Relaxed surfaces of Ta13Nb2 (P42/mnm)

Miller indices refer to the conventional cell with roughly a = 10.1 Å, c = 5.3 Å. A slab's termination, or an adsorbate's site, needn't be the most stable one. Unless it was free, the lattice is the bulk crystal's, which may come from another functional.

A (100) slab (8 Nb and 52 Ta atoms), relaxed in PBEsol:
60
Lattice="5.3084 0 0 0 10.1096 0 0 0 34.8907" pbc="T T F"
Ta 2.654 4.421 7.59
Ta 1.389 1.947 8.302
Ta 3.92 1.947 8.302
Ta 0 4.535 8.582
Nb 2.654 9.107 8.917
Ta 0 7.41 9.04
Ta 2.654 6.448 9.573
Ta 0 10.035 9.745
Ta 2.654 3.798 10.262
Ta 0 2.626 10.654
Nb 2.654 1.02 10.921
Ta 0 5.48 11.139
Ta 1.328 8.265 11.638
Ta 3.981 8.265 11.638
Ta 2.654 5.722 12.299
Ta 0 0.632 12.494
Ta 1.324 3.209 13.11
Ta 3.984 3.209 13.11
Ta 2.654 0.345 13.598
Nb 0 6.123 13.836
Ta 2.654 7.7 14.238
Ta 0 8.785 14.543
Ta 2.654 5.057 14.931
Ta 0 1.292 15.268
Ta 2.654 2.405 15.606
Nb 0 3.977 15.996
Ta 2.654 9.746 16.222
Ta 1.323 6.884 16.756
Ta 3.986 6.884 16.756
Ta 0 9.428 17.318
Ta 2.654 4.373 17.573
Ta 1.332 1.829 18.135
Ta 3.977 1.829 18.135
Ta 0 4.691 18.669
Nb 2.654 9.032 18.895
Ta 0 7.459 19.285
Ta 2.654 6.347 19.623
Ta 0 0.002 19.96
Ta 2.654 3.73 20.347
Ta 0 2.645 20.653
Nb 2.654 1.068 21.055
Ta 0 5.4 21.292
Ta 1.33 8.264 21.78
Ta 3.979 8.264 21.78
Ta 2.654 5.687 22.397
Ta 0 0.667 22.591
Ta 1.326 3.21 23.253
Ta 3.982 3.21 23.253
Ta 2.654 0.426 23.752
Nb 0 6.075 23.969
Ta 2.654 7.68 24.237
Ta 0 8.853 24.628
Ta 2.654 4.98 25.146
Ta 0 1.393 25.318
Ta 2.654 2.355 25.85
Nb 0 4.052 25.973
Ta 2.654 9.59 26.308
Ta 1.266 7.002 26.588
Ta 4.043 7.002 26.588
Ta 0 9.476 27.301

A (110) slab (8 Nb and 52 Ta atoms), relaxed in PBEsol with the first 22 atoms held:
60
Lattice="5.3084 0 0 0 14.2971 0 0 0 27.8059" pbc="T T F"
Nb 0 7.149 11.695
Ta 0 2.345 11.816
Ta 0 11.952 11.816
Ta 0 0 13.207
Nb 2.654 1.512 13.207
Ta 1.324 4.548 13.207
Ta 3.985 4.548 13.207
Ta 2.654 7.149 13.207
Ta 1.324 9.749 13.207
Ta 3.985 9.749 13.207
Nb 2.654 12.785 13.207
Ta 0 2.345 14.599
Ta 0 11.952 14.599
Nb 0 7.149 14.72
Ta 2.654 2.901 15.606
Ta 2.654 5.757 15.552
Ta 2.654 8.54 15.552
Ta 2.654 11.397 15.606
Ta 1.33 0 15.808
Ta 3.978 0 15.808
Ta 0 4.75 16.108
Ta 0 9.547 16.108
Ta 0 4.874 7.57
Ta 0 9.423 7.57
Nb 0 0 7.84
Ta 2.654 1.349 8.279
Ta 2.654 12.948 8.279
Ta 2.654 4.42 8.469
Ta 2.654 9.877 8.469
Ta 1.287 7.149 8.854
Ta 4.021 7.149 8.854
Ta 0 2.339 9.023
Ta 0 11.958 9.023
Ta 0 4.739 10.257
Ta 0 9.559 10.257
Ta 1.335 0 10.578
Ta 3.974 0 10.578
Ta 2.654 2.815 10.701
Ta 2.654 11.482 10.701
Ta 2.654 5.703 10.908
Ta 2.654 8.594 10.908
Ta 0 2.415 17.461
Ta 0 11.882 17.461
Ta 1.325 7.149 17.737
Ta 3.983 7.149 17.737
Ta 2.654 1.362 17.98
Ta 2.654 4.272 17.975
Ta 2.654 10.025 17.975
Ta 2.654 12.935 17.98
Nb 0 0 18.928
Ta 0 4.874 19.067
Ta 0 9.423 19.067
Ta 1.322 2.541 20.107
Ta 3.986 2.541 20.107
Ta 1.322 11.756 20.107
Ta 3.986 11.756 20.107
Nb 2.654 5.804 20.16
Nb 2.654 8.493 20.16
Ta 2.654 0 20.42
Ta 0 7.149 20.413

A (001) slab (8 Nb and 52 Ta atoms), relaxed in PBEsol:
60
Lattice="10.1096 0 0 0 10.1096 0 0 0 25.5235" pbc="T T F"
Ta 1.976 1.976 7.613
Ta 8.134 8.134 7.613
Ta 0 0 8.65
Ta 7.461 0.621 8.655
Ta 9.488 2.648 8.655
Ta 0.621 7.461 8.655
Ta 2.648 9.488 8.655
Ta 4.54 1.272 8.994
Ta 1.272 4.54 8.994
Ta 8.838 5.57 8.994
Ta 5.57 8.838 8.994
Nb 3.85 3.85 9.119
Nb 6.259 6.259 9.119
Ta 6.948 3.161 9.949
Ta 3.161 6.948 9.949
Ta 1.787 1.787 10.197
Ta 8.323 8.323 10.197
Ta 6.39 0.352 11.331
Nb 9.06 1.049 11.313
Ta 9.758 3.72 11.331
Ta 0.352 6.39 11.331
Nb 1.049 9.06 11.313
Ta 3.72 9.758 11.331
Ta 5.055 5.055 11.377
Ta 4.378 2.392 11.565
Ta 2.392 4.378 11.565
Ta 7.718 5.732 11.565
Ta 5.732 7.718 11.565
Ta 6.896 3.214 12.675
Ta 3.214 6.896 12.675
Ta 1.841 1.841 12.848
Ta 8.269 8.269 12.848
Ta 7.447 0.677 13.959
Ta 9.432 2.663 13.959
Ta 0.677 7.447 13.959
Ta 2.663 9.432 13.959
Ta 0 0 14.146
Ta 4.703 1.335 14.192
Nb 4.006 4.006 14.211
Ta 1.335 4.703 14.192
Ta 8.775 5.407 14.192
Nb 6.104 6.104 14.211
Ta 5.407 8.775 14.192
Ta 6.842 3.268 15.327
Ta 3.268 6.842 15.327
Ta 1.893 1.893 15.574
Ta 8.216 8.216 15.574
Nb 8.905 1.204 16.405
Nb 1.204 8.905 16.405
Ta 6.327 0.515 16.529
Ta 9.595 3.783 16.529
Ta 0.515 6.327 16.529
Ta 3.783 9.595 16.529
Ta 4.434 2.406 16.869
Ta 2.406 4.434 16.869
Ta 5.055 5.055 16.874
Ta 7.703 5.676 16.869
Ta 5.676 7.703 16.869
Ta 7.031 3.079 17.91
Ta 3.079 7.031 17.91

A (101) slab (12 Nb and 78 Ta atoms), relaxed in PBEsol with the first 30 atoms held:
90
Lattice="10.1096 0 0 0 11.4185 0 0 0 28.3749" pbc="T T F"
Ta 4.381 1.565 12.15
Ta 0.674 7.274 12.15
Ta 9.755 0.384 12.77
Ta 5.409 6.093 12.77
Ta 1.839 2.689 13.055
Ta 2.642 5.533 13.065
Ta 3.216 8.398 13.055
Ta 2.413 11.242 13.065
Ta 0 4.936 13.378
Ta 5.055 10.645 13.378
Ta 6.894 1.473 13.701
Ta 7.468 4.339 13.691
Ta 8.27 7.182 13.701
Ta 7.696 10.048 13.691
Ta 4.7 3.778 13.986
Ta 0.355 9.487 13.986
Ta 9.435 2.597 14.606
Ta 5.729 8.306 14.606
Nb 3.985 1.407 15.231
Nb 1.069 7.116 15.231
Ta 1.839 3.926 15.411
Ta 3.216 9.635 15.411
Ta 1.307 0.774 15.563
Ta 3.747 6.484 15.563
Ta 8.802 0.146 15.893
Ta 6.362 5.856 15.893
Ta 6.894 2.704 16.045
Ta 8.27 8.413 16.045
Nb 9.04 5.223 16.225
Nb 6.124 10.932 16.225
Ta 0.646 4.974 7.668
Ta 4.409 10.683 7.668
Ta 2.643 3.032 8.336
Ta 2.411 8.741 8.336
Ta 5.487 3.823 8.36
Ta 9.677 9.532 8.36
Ta 1.937 0.018 8.466
Ta 3.118 5.727 8.466
Ta 0.063 2.474 8.564
Ta 4.992 8.183 8.564
Ta 7.386 1.81 8.887
Ta 7.779 7.52 8.887
Ta 8.36 4.505 9.085
Ta 6.805 10.214 9.085
Ta 4.698 1.392 9.42
Ta 0.357 7.101 9.42
Ta 9.43 0.212 9.922
Ta 5.735 5.921 9.922
Nb 1.047 4.612 10.524
Nb 4.008 10.321 10.524
Ta 1.862 1.49 10.667
Ta 3.193 7.2 10.667
Ta 3.747 4.016 10.849
Ta 1.308 9.725 10.849
Ta 6.392 3.383 11.156
Ta 8.773 9.092 11.156
Ta 6.9 0.272 11.297
Ta 8.264 5.981 11.297
Nb 9.066 2.754 11.478
Nb 6.098 8.463 11.478
Ta 4.401 4.06 16.843
Ta 0.653 9.77 16.843
Ta 9.745 2.877 17.504
Ta 5.419 8.586 17.504
Ta 2.413 2.267 17.702
Ta 2.642 7.976 17.702
Ta 1.849 5.117 17.862
Ta 3.206 10.826 17.862
Ta 5.054 1.665 17.998
Ta 0.001 7.374 17.998
Ta 7.685 1.079 18.299
Ta 7.48 6.788 18.299
Ta 6.897 3.943 18.469
Ta 8.267 9.652 18.469
Ta 0.354 0.582 18.845
Ta 4.701 6.292 18.845
Ta 9.471 5.11 19.442
Ta 5.693 10.819 19.442
Nb 4.05 3.763 19.656
Nb 1.005 9.472 19.656
Ta 3.181 0.941 20.075
Ta 1.293 3.17 20.065
Ta 1.874 6.65 20.075
Ta 3.761 8.879 20.065
Ta 8.748 2.612 20.351
Ta 6.417 8.321 20.351
Nb 6.163 1.922 20.628
Nb 9.001 7.631 20.628
Ta 6.864 5.479 20.656
Ta 8.3 11.188 20.656

A (310) slab (16 Nb and 104 Ta atoms), relaxed in PBEsol:
120
Lattice="5.3084 0 0 0 31.9692 0 0 0 27.5337" pbc="T T F"
Ta 2.654 31.021 7.52
Ta 0 0.18 7.741
Nb 0 29.524 7.842
Ta 0 23.818 7.98
Ta 1.278 26.391 8.107
Ta 4.03 26.391 8.107
Ta 2.654 16.628 8.335
Ta 1.275 21.266 8.403
Ta 4.034 21.266 8.403
Ta 2.654 6.556 8.548
Nb 2.654 11.486 8.584
Ta 0 18.15 8.603
Ta 2.654 1.458 8.665
Ta 0 15.486 8.73
Ta 0 12.724 8.896
Ta 2.654 28.786 8.884
Ta 0 10.096 9.085
Ta 2.654 23.898 9.221
Ta 0 7.06 9.441
Ta 2.654 18.991 9.443
Nb 2.654 14.165 9.744
Ta 0 1.766 9.798
Ta 2.654 9.203 9.84
Ta 1.367 4.414 9.963
Ta 3.941 4.414 9.963
Ta 1.329 31.088 10.173
Ta 3.98 31.088 10.173
Nb 0 28.147 10.318
Ta 0 25.31 10.506
Ta 2.654 26.504 10.529
Ta 0 22.619 10.657
Nb 0 19.791 10.839
Ta 2.654 21.465 10.809
Ta 1.321 16.831 11.004
Ta 3.988 16.831 11.004
Ta 2.654 6.876 11.233
Ta 0 14.233 11.213
Ta 1.326 11.622 11.274
Ta 3.982 11.622 11.274
Nb 2.654 1.798 11.396
Ta 0 8.803 11.566
Ta 2.654 28.968 11.712
Ta 0 5.954 11.997
Ta 2.654 24.057 11.969
Ta 0 3.19 12.143
Ta 2.654 19.152 12.21
Ta 0 0.5 12.364
Ta 2.654 14.313 12.422
Ta 2.654 9.389 12.631
Ta 0 29.622 12.636
Nb 2.654 4.538 12.801
Ta 2.654 31.502 12.995
Ta 0 24.083 13.071
Ta 1.33 26.721 13.077
Ta 3.979 26.721 13.077
Ta 1.318 21.481 13.377
Ta 3.991 21.481 13.377
Nb 0 18.498 13.558
Ta 0 15.731 13.7
Ta 2.654 16.888 13.653
Ta 0 13.041 13.833
Ta 2.654 11.884 13.88
Nb 0 10.275 13.976
Ta 1.318 7.291 14.157
Ta 3.991 7.291 14.157
Ta 1.33 2.051 14.457
Ta 3.979 2.051 14.457
Ta 0 4.689 14.462
Ta 2.654 29.24 14.539
Nb 2.654 24.234 14.733
Ta 2.654 19.383 14.902
Ta 0 31.119 14.898
Ta 2.654 14.46 15.111
Ta 0 28.272 15.17
Ta 2.654 9.62 15.324
Ta 0 25.582 15.391
Ta 0 22.818 15.537
Ta 2.654 4.715 15.565
Ta 2.654 31.773 15.822
Ta 0 19.969 15.967
Nb 2.654 26.975 16.138
Ta 0 14.54 16.321
Ta 1.326 17.15 16.26
Ta 3.982 17.15 16.26
Ta 2.654 21.896 16.3
Ta 1.321 11.941 16.529
Ta 3.988 11.941 16.529
Ta 2.654 7.308 16.725
Nb 0 8.981 16.694
Ta 0 6.153 16.877
Ta 2.654 2.268 17.005
Ta 0 3.462 17.028
Nb 0 0.625 17.216
Ta 1.329 29.653 17.36
Ta 3.98 29.653 17.36
Ta 1.367 24.358 17.571
Ta 3.941 24.358 17.571
Ta 2.654 19.57 17.694
Ta 0 27.006 17.736
Nb 2.654 14.608 17.79
Ta 2.654 9.782 18.091
Ta 0 21.713 18.093
Ta 2.654 4.874 18.313
Ta 0 18.676 18.449
Ta 0 16.048 18.638
Ta 2.654 31.956 18.649
Ta 0 13.286 18.803
Ta 0 10.622 18.931
Nb 2.654 17.287 18.95
Ta 2.654 27.315 18.869
Ta 2.654 22.216 18.986
Ta 1.275 7.506 19.131
Ta 4.034 7.506 19.131
Ta 2.654 12.144 19.198
Ta 1.278 2.381 19.426
Ta 4.03 2.381 19.426
Ta 0 4.954 19.554
Nb 0 31.217 19.692
Ta 0 28.592 19.793
Ta 2.654 29.72 20.013

A (210) slab (12 Nb and 78 Ta atoms), relaxed in PBEsol with the first 35 atoms held:
90
Lattice="5.3084 0 0 0 22.6056 0 0 0 28.3839" pbc="T T F"
Ta 1.324 0.207 11.892
Ta 3.985 0.207 11.892
Ta 2.654 8.031 11.971
Ta 2.654 15.556 12.002
Ta 0 9.944 12.08
Nb 0 19.867 12.504
Ta 0 7.185 12.751
Nb 2.654 3.086 12.852
Ta 2.654 10.724 12.926
Ta 2.654 18.284 12.854
Ta 0 17.152 13.062
Ta 0 4.521 13.33
Ta 0 14.496 13.597
Ta 2.654 20.923 13.733
Nb 2.654 5.956 13.808
Ta 2.654 13.364 13.806
Ta 0 1.857 13.908
Nb 0 11.781 14.156
Ta 0 21.704 14.579
Ta 2.654 1.011 14.688
Ta 2.654 16.091 14.658
Ta 1.324 8.835 14.768
Ta 3.985 8.835 14.768
Ta 0 6.305 15.391
Ta 1.33 18.907 15.384
Ta 3.978 18.907 15.384
Ta 2.654 11.303 15.59
Ta 1.33 3.699 15.797
Ta 3.978 3.699 15.797
Ta 0 16.3 15.79
Ta 1.324 13.77 16.413
Ta 3.985 13.77 16.413
Ta 2.654 6.514 16.523
Ta 2.654 21.595 16.492
Ta 0 0.902 16.601
Ta 2.654 2.103 7.668
Ta 2.654 17.339 7.709
Ta 0 18.709 7.821
Ta 0 16.177 8.226
Ta 2.654 4.796 8.299
Nb 0 6.162 8.291
Ta 2.654 19.808 8.372
Nb 2.654 12.203 8.65
Ta 0 3.596 8.734
Ta 0 13.445 8.75
Ta 2.654 7.364 9.138
Ta 0 0.976 9.194
Ta 2.654 22.495 9.234
Ta 0 10.879 9.353
Nb 2.654 15.016 9.382
Nb 0 20.709 9.705
Ta 0 8.03 10.127
Ta 2.654 2.589 10.171
Ta 2.654 10.145 10.225
Ta 1.324 17.86 10.299
Ta 3.985 17.86 10.299
Ta 0 15.288 10.828
Ta 1.339 5.367 10.881
Ta 3.969 5.367 10.881
Ta 2.654 20.368 11.036
Ta 0 2.741 11.33
Ta 1.325 12.722 11.276
Ta 3.984 12.722 11.276
Nb 0 10.883 17.026
Ta 2.654 9.261 17.306
Ta 0 20.721 17.277
Nb 2.654 16.639 17.359
Ta 2.654 1.692 17.481
Ta 0 8.118 17.601
Ta 0 18.076 17.799
Ta 0 5.468 18.115
Ta 2.654 4.291 18.275
Ta 2.654 11.981 18.323
Nb 2.654 19.534 18.43
Ta 0 15.342 18.463
Nb 0 2.713 18.784
Ta 1.329 22.397 19.105
Ta 3.979 22.397 19.105
Ta 2.654 7.067 19.21
Ta 0 12.678 19.162
Ta 2.654 14.58 19.268
Ta 1.269 9.837 19.637
Ta 4.039 9.837 19.637
Ta 0 19.863 19.901
Ta 1.386 17.265 20.005
Ta 3.922 17.265 20.005
Ta 2.654 2.232 20.182
Ta 0 7.297 20.397
Ta 1.305 4.768 20.619
Ta 4.004 4.768 20.619

A (111) slab (12 Nb and 78 Ta atoms), relaxed in PBEsol with the first 30 atoms held:
90
Lattice="11.4185 0 0 2.4678 11.1486 0 0 0 27.1052" pbc="T T F"
Ta 9.945 2.153 11.712
Ta 4.251 9.245 11.712
Ta 7.08 2.677 11.945
Ta 4.144 6.334 11.945
Nb 12.479 10.019 11.873
Ta 3.112 0.715 12.041
Ta 1.37 2.884 12.041
Ta 11.034 5.139 12.074
Ta 7.403 9.663 12.074
Ta 4.236 3.401 12.292
Ta 6.483 5.205 12.775
Ta 8.73 7.009 13.257
Ta 5.563 0.747 13.475
Ta 1.931 5.27 13.475
Ta 11.595 7.525 13.508
Ta 9.853 9.695 13.508
Ta 8.822 4.076 13.604
Ta 5.886 7.732 13.604
Nb 0.486 0.391 13.676
Ta 8.714 1.164 13.837
Ta 3.02 8.257 13.837
Ta 3.005 2.413 14.418
Ta 11.272 2.959 14.504
Ta 5.325 10.366 14.504
Nb 6.196 3.035 14.906
Nb 4.302 5.393 14.906
Ta 12.192 9.788 14.906
Ta 10.644 5.469 15.307
Ta 7.64 9.211 15.307
Ta 7.493 6.015 15.393
Ta 4.372 0.38 7.674
Ta 1.316 4.186 7.674
Ta 5.627 2.753 7.769
Ta 9.459 4.397 7.842
Ta 3.904 4.899 7.769
Ta 6.337 8.285 7.842
Ta 7.179 0.382 8.044
Nb 1.18 0.947 7.98
Ta 1.925 6.927 8.044
Ta 6.846 5.496 8.162
Ta 8.945 7.181 8.33
Ta 11.33 9.097 9.05
Ta 9.856 0.575 9.159
Ta 2.691 9.499 9.159
Nb 2.968 2.383 9.346
Ta 7.915 2.683 9.339
Ta 11.176 6.062 9.343
Ta 4.33 7.148 9.339
Ta 8.334 9.602 9.343
Ta 11.221 3.212 9.585
Ta 5.561 10.261 9.585
Ta 5.441 4.368 10.102
Ta 5.327 1.201 10.251
Ta 2.324 4.942 10.251
Ta 0.751 0.603 10.624
Nb 8.668 5.044 10.618
Nb 6.798 7.373 10.618
Ta 7.661 0.025 11.006
Ta 1.68 7.474 11.006
Ta 9.951 7.989 11.085
Ta 7.47 0.176 16.009
Ta 1.786 7.256 16.009
Ta 4.609 0.664 16.225
Ta 1.645 4.356 16.225
Nb 10.05 8.069 16.162
Ta 10.318 0.915 16.259
Ta 8.568 3.194 16.349
Ta 4.971 7.675 16.349
Ta 3.123 9.876 16.259
Ta 1.751 1.406 16.548
Ta 4.042 3.245 16.889
Ta 6.24 5.01 17.515
Nb 11.92 9.57 17.737
Ta 10.892 3.197 17.774
Ta 9.226 5.655 17.772
Ta 7.515 7.786 17.772
Ta 5.475 9.944 17.774
Ta 6.329 2.025 17.973
Ta 3.345 5.742 17.973
Ta 11.877 6.268 18.128
Ta 8.687 10.241 18.128
Ta 0.43 0.346 18.614
Ta 8.884 1.05 18.574
Ta 2.946 8.447 18.574
Nb 3.622 1.215 18.921
Nb 1.969 3.274 18.921
Ta 8.211 3.591 19.131
Ta 5.281 7.241 19.131
Ta 10.017 8.042 19.077
Ta 4.775 3.833 19.462

A (301) slab (16 Nb and 104 Ta atoms), relaxed in PBEsol:
120
Lattice="10.1096 0 0 0 18.8631 0 0 0 25.6812" pbc="T T F"
Ta 5.607 5.547 7.749
Ta 9.557 14.978 7.749
Ta 6.343 1.974 7.839
Ta 8.821 11.405 7.839
Ta 5.971 8.209 7.873
Ta 9.193 17.64 7.873
Ta 8.304 6.49 7.96
Ta 6.86 15.922 7.96
Ta 2.746 4.831 8.141
Ta 2.309 14.263 8.141
Ta 3.418 9.179 8.185
Ta 1.636 18.611 8.185
Nb 8.977 1.668 8.258
Nb 6.187 11.099 8.258
Ta 0.141 4.582 8.5
Ta 4.914 14.013 8.5
Ta 4.279 0.935 9.096
Ta 7.557 4.135 9.127
Ta 0.776 10.366 9.096
Ta 7.607 13.567 9.127
Nb 1.076 7.278 9.163
Ta 8.305 8.8 9.228
Nb 3.979 16.709 9.163
Ta 6.86 18.232 9.228
Ta 1.775 2.277 9.365
Ta 3.279 11.709 9.365
Ta 4.783 3.807 9.667
Ta 3.807 6.914 9.714
Ta 0.271 13.239 9.667
Ta 1.248 16.346 9.714
Ta 9.692 0.177 10.315
Ta 6.448 6.589 10.301
Ta 5.473 9.609 10.315
Ta 8.717 16.02 10.301
Ta 6.87 1.64 10.612
Ta 8.294 11.072 10.612
Ta 9.494 3.087 10.758
Ta 1.901 4.6 10.793
Ta 2.666 9.321 10.85
Ta 5.671 12.518 10.758
Ta 3.154 14.032 10.793
Ta 2.389 18.753 10.85
Nb 9.162 6.15 10.866
Nb 6.003 15.582 10.866
Ta 0.054 8.967 11.409
Ta 5.001 18.399 11.409
Nb 4.001 2.345 11.925
Nb 1.054 11.777 11.925
Ta 6.96 3.905 11.978
Ta 4.459 5.443 12.034
Ta 7.537 8.612 12.043
Ta 8.205 13.337 11.978
Ta 0.596 14.875 12.034
Ta 7.627 18.043 12.043
Ta 1.911 6.851 12.244
Ta 3.144 16.283 12.244
Ta 1.307 1.955 12.534
Ta 3.748 11.387 12.534
Ta 4.756 8.284 12.559
Ta 0.299 17.715 12.559
Ta 8.803 1.59 13.147
Ta 9.811 4.693 13.123
Ta 6.362 11.021 13.147
Ta 5.353 14.125 13.123
Ta 6.965 6.125 13.438
Ta 8.199 15.557 13.438
Ta 2.482 4.365 13.639
Ta 9.513 7.533 13.647
Ta 2.572 13.796 13.639
Ta 5.651 16.965 13.647
Ta 1.905 9.071 13.703
Ta 3.15 18.503 13.703
Nb 6.109 1.2 13.756
Nb 9.056 10.631 13.756
Ta 5.108 4.009 14.273
Ta 10.056 13.441 14.273
Ta 7.721 3.655 14.832
Nb 4.107 6.826 14.815
Ta 7.443 13.087 14.832
Nb 0.948 16.258 14.815
Ta 0.616 0.459 14.923
Ta 6.955 8.376 14.888
Ta 4.439 9.89 14.923
Ta 8.209 17.808 14.888
Ta 3.239 1.905 15.07
Ta 1.815 11.336 15.07
Ta 0.418 3.368 15.366
Ta 1.393 6.388 15.38
Ta 4.637 12.799 15.366
Ta 3.662 15.82 15.38
Ta 8.861 6.062 15.967
Ta 9.838 9.169 16.015
Ta 6.303 15.494 15.967
Ta 5.326 18.601 16.015
Ta 8.334 1.268 16.316
Ta 6.83 10.7 16.316
Ta 3.25 4.176 16.453
Nb 6.131 5.699 16.518
Ta 1.805 13.608 16.453
Nb 9.034 15.13 16.518
Ta 5.83 2.61 16.585
Ta 2.502 8.842 16.554
Ta 9.334 12.042 16.585
Ta 2.552 18.273 16.554
Ta 5.195 8.395 17.182
Ta 9.969 17.826 17.182
Nb 1.132 1.878 17.423
Nb 3.922 11.309 17.423
Ta 8.473 3.797 17.496
Ta 7.801 8.145 17.54
Ta 6.691 13.229 17.496
Ta 7.363 17.577 17.54
Ta 3.249 6.487 17.721
Ta 1.805 15.918 17.721
Ta 3.767 1.572 17.842
Ta 0.916 4.768 17.808
Ta 1.288 11.003 17.842
Ta 4.139 14.199 17.808
Ta 0.552 7.43 17.932
Ta 4.502 16.862 17.932

A (221) slab (16 Nb and 104 Ta atoms), relaxed in PBEsol with the first 46 atoms held:
120
Lattice="14.2971 0 0 7.1485 12.7991 0 0 0 26.8558" pbc="T T F"
Ta 1.391 1.303 11.436
Ta 12.906 1.303 11.436
Ta 4.248 1.273 11.481
Ta 10.049 1.273 11.481
Ta 11.898 10.837 11.533
Ta 16.696 10.837 11.533
Ta 11.696 5.912 11.713
Ta 16.898 5.912 11.713
Ta 4.804 4.037 12.128
Ta 9.493 4.037 12.128
Nb 14.297 3.969 12.228
Ta 7.149 2.258 12.388
Nb 5.636 7.016 12.456
Nb 8.661 7.016 12.456
Ta 14.297 7.016 12.456
Ta 7.149 11.773 12.524
Nb 14.297 10.062 12.684
Ta 9.493 9.994 12.785
Ta 19.101 9.994 12.785
Ta 11.696 8.119 13.199
Ta 16.898 8.119 13.199
Ta 2.399 3.194 13.38
Ta 11.898 3.194 13.38
Ta 10.049 12.759 13.431
Ta 18.545 12.759 13.431
Ta 12.906 12.728 13.476
Ta 15.688 12.728 13.476
Ta 7.149 4.465 13.874
Ta 7.149 9.217 13.939
Ta 14.297 1.17 14.003
Ta 4.248 5.676 14.446
Ta 10.049 5.676 14.446
Ta 12.906 5.706 14.401
Ta 15.688 5.706 14.401
Ta 4.75 2.441 14.497
Ta 9.547 2.441 14.497
Ta 11.696 10.315 14.678
Ta 16.898 10.315 14.678
Ta 4.804 8.44 15.093
Ta 9.493 8.44 15.093
Nb 14.297 8.373 15.193
Ta 7.149 6.661 15.353
Nb 8.661 11.419 15.421
Ta 14.297 11.419 15.421
Nb 19.933 11.419 15.421
Ta 14.297 3.378 15.489
Ta 4.825 7.519 7.834
Ta 9.472 7.519 7.834
Ta 7.149 0.612 8.195
Ta 14.297 8.095 8.191
Ta 7.149 4.729 8.335
Ta 11.524 9.519 8.532
Ta 17.07 9.519 8.532
Ta 5.744 9.883 8.521
Ta 8.553 9.883 8.521
Ta 11.842 6.569 8.748
Ta 16.752 6.569 8.748
Ta 2.588 1.226 8.968
Ta 11.709 1.226 8.968
Ta 12.018 12.391 9.142
Ta 16.576 12.391 9.142
Ta 14.297 2.692 9.405
Ta 14.297 10.592 9.383
Nb 7.149 12.467 9.432
Nb 5.681 2.567 9.589
Nb 8.616 2.567 9.589
Ta 7.149 7.319 9.571
Ta 4.793 5.506 9.706
Ta 9.504 5.506 9.706
Nb 14.297 5.741 9.904
Ta 2.571 3.625 10.247
Ta 11.726 3.625 10.247
Ta 10.026 8.368 10.473
Ta 18.568 8.368 10.473
Ta 9.541 11.589 10.461
Ta 19.053 11.589 10.461
Ta 12.893 8.336 10.586
Ta 15.701 8.336 10.586
Ta 7.149 0.01 10.921
Ta 7.149 4.825 11.026
Ta 7.149 9.569 10.999
Nb 7.149 1.657 15.662
Ta 2.31 1.555 15.778
Ta 11.987 1.555 15.778
Ta 11.698 12.572 16.165
Ta 16.896 12.572 16.165
Ta 5.781 4.317 16.416
Ta 8.516 4.317 16.416
Ta 2.889 4.397 16.42
Ta 11.408 4.397 16.42
Ta 11.928 7.599 16.351
Ta 16.666 7.599 16.351
Ta 7.149 8.879 16.848
Ta 14.297 5.608 16.912
Ta 14.297 0.778 16.993
Ta 4.74 6.826 17.413
Ta 9.557 6.826 17.413
Ta 10.019 9.929 17.407
Ta 18.575 9.929 17.407
Ta 12.855 10.202 17.428
Ta 15.74 10.202 17.428
Ta 4.545 2.075 17.531
Ta 9.752 2.075 17.531
Nb 7.149 0.075 17.886
Ta 9.632 12.677 18.02
Ta 18.962 12.677 18.02
Nb 12.774 2.966 18.157
Nb 15.82 2.966 18.157
Ta 7.149 11.129 18.226
Ta 14.297 7.96 18.267
Ta 7.149 2.996 18.432
Nb 7.149 6.011 18.452
Ta 12.229 5.854 18.727
Ta 16.365 5.854 18.727
Ta 4.509 4.491 18.88
Ta 9.788 4.491 18.88
Ta 11.513 8.352 19.059
Ta 17.081 8.352 19.059
Ta 5.839 8.614 19.273
Ta 8.458 8.614 19.273
